Relaxed surfaces of Mg2In (P-62m)

Miller indices refer to the conventional cell with roughly a = 8.2 Å, c = 3.4 Å. A slab's termination, or an adsorbate's site, needn't be the most stable one. Unless it was free, the lattice is the bulk crystal's, which may come from another functional.

A (10-10) slab (3 In and 6 Mg atoms), relaxed in RPBE:
9
Lattice="3.4668 0 0 0 8.5028 0 0 0 19.7592" pbc="T T F"
Mg 0 5.897 7.249
In 1.733 8.502 7.251
Mg 1.733 2.996 7.611
Mg 0 1.038 9.88
In 0 4.175 9.88
Mg 1.733 6.762 9.88
Mg 1.733 2.996 12.148
Mg 0 5.897 12.511
In 1.733 8.502 12.508

A (10-10) slab with H added as an adsorbate (1 H, 6 In and 12 Mg atoms), relaxed in RPBE with the first 12 atoms held:
19
Lattice="6.9336 0 0 0 8.5028 0 0 0 19.7592" pbc="T T F"
Mg 0 5.897 5.999
Mg 3.467 5.897 5.999
In 1.733 8.502 6.001
In 5.2 8.502 6.001
Mg 1.733 2.996 6.361
Mg 5.2 2.996 6.361
Mg 0 1.038 8.63
Mg 3.467 1.038 8.63
In 0 4.175 8.63
In 3.467 4.175 8.63
Mg 1.733 6.762 8.63
Mg 5.2 6.762 8.63
Mg 1.733 2.921 10.862
Mg 5.2 3.041 10.949
In 5.2 0.048 11.215
In 1.733 8.436 11.248
Mg 3.531 5.871 11.279
Mg 6.87 5.871 11.279
H 5.2 4.82 11.989

A (10-10) slab with H added as an adsorbate (1 H, 6 In and 12 Mg atoms), relaxed in RPBE with the first 12 atoms held:
19
Lattice="6.9336 0 0 0 8.5028 0 0 0 19.7592" pbc="T T F"
Mg 0 5.897 5.999
Mg 3.467 5.897 5.999
In 1.733 8.502 6.001
In 5.2 8.502 6.001
Mg 1.733 2.996 6.361
Mg 5.2 2.996 6.361
Mg 0 1.038 8.63
Mg 3.467 1.038 8.63
In 0 4.175 8.63
In 3.467 4.175 8.63
Mg 1.733 6.762 8.63
Mg 5.2 6.762 8.63
Mg 1.664 3.056 11.048
Mg 5.269 3.056 11.048
In 1.742 0.024 11.233
In 5.192 0.024 11.233
Mg 3.467 5.95 11.238
Mg 0 5.888 11.309
H 0 3.976 12.04

A (10-10) slab with CH3 added as an adsorbate (1 C, 3 H, 6 In and 12 Mg atoms), relaxed in RPBE with the first 12 atoms held:
22
Lattice="6.9336 0 0 0 8.5028 0 0 0 19.7592" pbc="T T F"
Mg 0 5.897 5.999
Mg 3.467 5.897 5.999
In 1.733 8.502 6.001
In 5.2 8.502 6.001
Mg 1.733 2.996 6.361
Mg 5.2 2.996 6.361
Mg 0 1.038 8.63
Mg 3.467 1.038 8.63
In 0 4.175 8.63
In 3.467 4.175 8.63
Mg 1.733 6.762 8.63
Mg 5.2 6.762 8.63
Mg 5.051 2.898 10.819
Mg 1.596 3.078 11.082
In 1.824 0.022 11.203
Mg 3.63 5.983 11.174
In 5.377 8.465 11.222
Mg 0.163 5.786 11.332
C 0.949 4.294 12.982
H 0.467 3.364 13.342
H 1.953 4.334 13.443
H 0.383 5.084 13.521

A (10-10) slab with CH3 added as an adsorbate (1 C, 3 H, 6 In and 12 Mg atoms), relaxed in RPBE with the first 12 atoms held:
22
Lattice="6.9336 0 0 0 8.5028 0 0 0 19.7592" pbc="T T F"
Mg 0 5.897 5.999
Mg 3.467 5.897 5.999
In 1.733 8.502 6.001
In 5.2 8.502 6.001
Mg 1.733 2.996 6.361
Mg 5.2 2.996 6.361
Mg 0 1.038 8.63
Mg 3.467 1.038 8.63
In 0 4.175 8.63
In 3.467 4.175 8.63
Mg 1.733 6.762 8.63
Mg 5.2 6.762 8.63
Mg 1.734 2.895 10.82
Mg 5.201 3.09 10.966
In 5.2 0.071 11.18
Mg 3.568 5.875 11.244
Mg 6.831 5.874 11.244
In 1.733 8.424 11.224
C 5.203 4.676 12.831
H 5.201 3.648 13.252
H 4.337 5.145 13.347
H 6.07 5.141 13.348
